Relaxed structures: Pmc21 AlGaN2(110) [wurtzite (10-10)] on I41/amd YVO4(110)

2 cells of AlGaN2(110) on 2 of YVO4(110), with [1-10] along [001]; the film is strained by +0.1% and −1.3% in the plane and +0.4% along its normal. The learned potential PET-MAD placed the film on the substrate, for up to three pairs of terminations. DFT then relaxed up to 6 Å on each side of the interface, with the rest of the substrate held and the rest of the film rigid, and the same atoms of each slab alone.

The interface (28 Al, 28 Ga, 56 N, 64 O, 16 V and 16 Y atoms), relaxed in r2SCAN+rVV10:
208
Lattice="3.3322 5.3275 0 -8.5175 5.3275 0 0 0 51.84" pbc="T T F"
O -1.31 1.211 6.683
O -1.274 4.115 6.674
O -3.902 6.539 6.683
O -3.866 9.442 6.674
V -1.297 2.665 7.545
V -3.89 7.992 7.545
Y -5.558 5.328 7.775
Y 0.367 5.328 7.775
O -2.73 2.297 8.496
O 0.129 3.033 8.506
O -5.323 7.624 8.496
O -2.464 8.361 8.506
O -3.978 4.912 9.273
O 1.947 4.912 9.273
O -7.138 5.749 9.267
O -1.214 5.749 9.267
Y -4.259 2.664 10.13
Y 1.666 2.664 10.13
V 0 0.001 10.184
V -2.593 5.328 10.184
O -0.196 1.411 11.104
O -2.392 3.914 11.098
O -2.789 6.738 11.104
O -4.984 9.241 11.098
O -5.355 3.912 11.754
O 0.569 3.912 11.754
O -5.753 6.742 11.752
O 0.172 6.742 11.752
Y -1.296 2.664 12.684
V -5.555 5.327 12.684
V 0.37 5.327 12.684
Y -3.889 7.991 12.684
O -6.923 4.892 13.613
O -0.998 4.892 13.613
O -4.187 5.763 13.613
O 1.738 5.763 13.613
O 0.298 2.228 14.267
O -2.891 3.099 14.267
O -2.294 7.556 14.267
O -5.484 8.427 14.267
Y 0 0 15.195
V -4.259 2.664 15.195
V 1.666 2.664 15.195
Y -2.593 5.327 15.195
O -4.466 4.084 16.124
O 1.459 4.084 16.124
O -6.644 6.571 16.124
O -0.719 6.571 16.124
O -1.089 1.244 16.778
O -1.503 4.084 16.778
O -3.682 6.571 16.778
O -4.096 9.412 16.778
V -1.296 2.664 17.707
Y -5.555 5.327 17.707
Y 0.37 5.327 17.707
V -3.889 7.991 17.707
O -2.664 2.228 18.636
O 0.071 3.099 18.636
O -5.257 7.556 18.636
O -2.521 8.427 18.636
O -3.96 4.892 19.29
O 1.964 4.892 19.29
O -7.15 5.763 19.29
O -1.225 5.763 19.29
V 0 0 20.218
Y -4.259 2.664 20.218
Y 1.666 2.664 20.218
V -2.593 5.327 20.218
O -0.198 1.431 21.134
O -2.79 6.76 21.131
O -4.988 9.247 21.149
O -2.393 3.92 21.152
O -5.4 3.921 21.78
O 0.531 3.918 21.789
O -5.824 6.818 21.872
O 0.1 6.813 21.88
Y -1.241 2.61 22.715
V -5.616 5.337 22.727
V 0.313 5.333 22.735
Y -3.836 7.941 22.704
O -4.184 5.742 23.52
O 1.746 5.742 23.524
O -1.085 4.847 23.62
O -7.02 4.868 23.609
O -2.826 7.63 24.638
O -0.252 2.291 24.683
Y 0.075 0.192 25.335
Y -2.514 5.531 25.317
O 1.572 4.224 25.54
O -4.357 4.269 25.579
V 0.471 3.17 26.097
O -0.952 6.938 26.138
V -2.124 8.504 26.071
O -6.875 6.911 26.208
O -3.728 9.367 26.344
O -1.133 4.059 26.409
N -3.265 5.577 27.836
N 2.544 5.555 27.837
Al -6.265 7.19 27.883
Ga -0.297 7.206 27.907
N 0.763 3.021 27.997
Al -1.762 4.5 28.032
N -1.904 8.319 27.99
Ga -4.396 9.818 28.069
Ga -0.568 1.853 28.809
N -2.224 2.872 28.827
Ga -4.705 4.673 28.764
Al 1.194 4.65 28.788
N -0.442 5.549 28.84
Al -3.166 7.168 28.782
N -4.821 8.083 28.753
N -6.404 5.62 28.874
Al -2.687 3.212 30.639
N 1.6 4.243 30.605
N -4.239 4.262 30.632
Ga -1.015 5.898 30.649
N -2.684 6.902 30.606
Ga -5.288 8.517 30.62
N 0.015 1.591 30.652
Al -6.925 5.891 30.656
Al 0.293 3.23 31.524
N -1.326 4.189 31.508
Al -3.965 5.883 31.538
Ga 1.967 5.897 31.549
N -5.579 6.848 31.537
Ga -2.297 8.567 31.525
N -3.951 9.597 31.546
N 0.321 6.944 31.575
N 0.746 2.893 33.334
N -3.513 5.557 33.334
Ga -1.844 4.549 33.352
N 2.505 5.585 33.376
Ga -6.102 7.213 33.352
Al -0.175 7.221 33.359
N -1.754 8.248 33.376
Al -4.434 9.885 33.359
N -2.166 2.865 34.248
N -6.425 5.529 34.248
Al -0.553 1.89 34.266
Al -4.811 4.554 34.266
Ga 1.127 4.554 34.272
N -0.51 5.611 34.29
Ga -3.132 7.218 34.272
N -4.769 8.275 34.29
N -0.088 1.559 36.066
Ga -2.678 3.215 36.083
N -4.347 4.223 36.066
N 1.67 4.25 36.108
Ga -6.937 5.879 36.083
Al -1.01 5.887 36.09
N -2.588 6.914 36.108
Al -5.268 8.551 36.09
Ga 0.292 3.22 37.003
N -1.345 4.277 37.021
Ga -3.966 5.884 37.003
Al 1.945 5.884 36.997
N -5.603 6.941 37.021
N 0.332 6.858 36.979
Al -2.314 8.547 36.997
N -3.927 9.522 36.979
N 0.836 2.916 38.839
Al -1.844 4.553 38.822
N -3.423 5.58 38.839
N 2.409 5.553 38.797
Al -6.103 7.217 38.822
Ga -0.18 7.208 38.814
N -1.849 8.216 38.797
Ga -4.439 9.872 38.814
Ga -0.542 1.886 39.734
Al 1.111 4.55 39.728
Ga -4.801 4.55 39.734
N -0.503 5.524 39.71
Al -3.148 7.213 39.728
N -4.761 8.188 39.71
N -2.179 2.943 39.752
N -6.438 5.607 39.752
N 1.584 4.222 41.531
N -2.675 6.886 41.531
N 0.009 1.572 41.568
Al -2.664 3.216 41.559
N -4.25 4.236 41.568
Al -6.923 5.88 41.559
Ga -1.006 5.867 41.558
Ga -5.265 8.53 41.558
Al 0.271 3.219 42.413
N -1.329 4.186 42.437
Al -3.988 5.883 42.413
Ga 1.938 5.898 42.415
N -5.588 6.85 42.437
Ga -2.321 8.562 42.415
N 0.308 6.944 42.478
N -3.951 9.608 42.478
N 0.772 2.877 44.254
N -3.487 5.541 44.254
N 2.516 5.563 44.314
N -1.743 8.227 44.314
Ga -1.835 4.52 44.36
Ga -6.093 7.184 44.36
Al -0.16 7.218 44.353
Al -4.418 9.882 44.353
Al -0.665 1.954 44.922
Al -4.923 4.617 44.922
Ga 0.992 4.634 44.92
Ga -3.267 7.298 44.92
N -0.514 5.605 45.147
N -4.773 8.269 45.147
N -2.161 2.849 45.151
N -6.42 5.513 45.151

The strained slab of Pmc21 AlGaN2(110) [wurtzite (10-10)] alone (28 Al, 28 Ga and 56 N atoms), relaxed in r2SCAN+rVV10:
112
Lattice="3.3322 5.3275 0 -8.5175 5.3275 0 0 0 30.24" pbc="T T F"
N 0.849 2.92 6.504
N -3.41 5.583 6.504
N 2.42 5.563 6.514
N -1.839 8.226 6.514
Al -1.952 4.629 6.739
Al -6.21 7.293 6.739
Ga -0.305 7.296 6.726
Ga -4.564 9.959 6.726
Ga -0.514 1.897 7.297
Al 1.128 4.536 7.304
Ga -4.773 4.561 7.297
Al -3.131 7.2 7.304
N -2.159 2.934 7.412
N -0.472 5.52 7.35
N -6.418 5.598 7.412
N -4.731 8.183 7.35
N 0.007 1.588 9.225
Al -2.685 3.232 9.246
N 1.573 4.234 9.184
N -4.252 4.251 9.225
Al -6.944 5.896 9.246
Ga -1.032 5.896 9.242
N -2.686 6.898 9.185
Ga -5.29 8.559 9.242
Al 0.29 3.214 10.099
N -1.321 4.193 10.093
Al -3.969 5.877 10.099
Ga 1.965 5.891 10.102
N -5.58 6.857 10.093
N 0.318 6.943 10.135
Ga -2.293 8.555 10.102
N -3.941 9.607 10.135
N 0.741 2.895 11.911
Ga -1.848 4.551 11.929
N -3.517 5.559 11.911
Ga -6.107 7.214 11.929
Al -0.18 7.223 11.936
Al -4.438 9.887 11.936
N 2.5 5.586 11.953
N -1.758 8.25 11.953
Al -0.557 1.892 12.842
N -2.17 2.867 12.824
Al -4.816 4.556 12.842
Ga 1.122 4.556 12.848
N -6.429 5.531 12.824
Ga -3.137 7.22 12.848
N -0.515 5.613 12.866
N -4.774 8.277 12.866
N -0.093 1.561 14.642
N -4.352 4.225 14.642
Ga -2.683 3.217 14.66
N 1.666 4.252 14.684
Ga -6.941 5.88 14.66
Al -1.014 5.889 14.667
N -2.593 6.916 14.684
Al -5.273 8.553 14.667
Ga 0.288 3.222 15.579
N -1.349 4.279 15.597
Ga -3.971 5.886 15.579
Al 1.941 5.886 15.573
N -5.608 6.943 15.597
N 0.327 6.86 15.555
Al -2.318 8.549 15.573
N -3.932 9.524 15.555
N 0.831 2.918 17.415
Al -1.849 4.555 17.398
N -3.427 5.582 17.415
N 2.405 5.555 17.373
Al -6.107 7.218 17.398
Ga -0.185 7.21 17.391
N -1.854 8.218 17.373
Ga -4.444 9.874 17.391
Ga -0.547 1.888 18.311
N -2.184 2.945 18.328
Ga -4.805 4.552 18.311
Al 1.106 4.551 18.305
N -0.507 5.526 18.287
N -6.442 5.609 18.328
Al -3.153 7.215 18.305
N -4.766 8.19 18.287
N 0.004 1.574 20.144
Al -2.669 3.218 20.136
N -4.254 4.238 20.144
N 1.579 4.224 20.108
Al -6.928 5.881 20.136
Ga -1.011 5.868 20.135
N -2.679 6.888 20.108
Ga -5.269 8.532 20.135
Al 0.266 3.221 20.99
N -1.334 4.188 21.014
Al -3.993 5.884 20.99
Ga 1.933 5.9 20.992
N -5.592 6.852 21.014
Ga -2.325 8.563 20.992
N 0.304 6.946 21.055
N -3.955 9.61 21.055
N 0.767 2.879 22.83
N -3.492 5.543 22.83
Ga -1.839 4.522 22.936
N 2.511 5.565 22.891
Ga -6.098 7.185 22.936
Al -0.164 7.22 22.929
N -1.747 8.229 22.891
Al -4.423 9.883 22.929
Al -0.669 1.955 23.499
Al -4.928 4.619 23.499
Ga 0.987 4.636 23.497
Ga -3.271 7.299 23.497
N -2.166 2.851 23.728
N -6.425 5.514 23.728
N -0.519 5.607 23.724
N -4.778 8.27 23.724
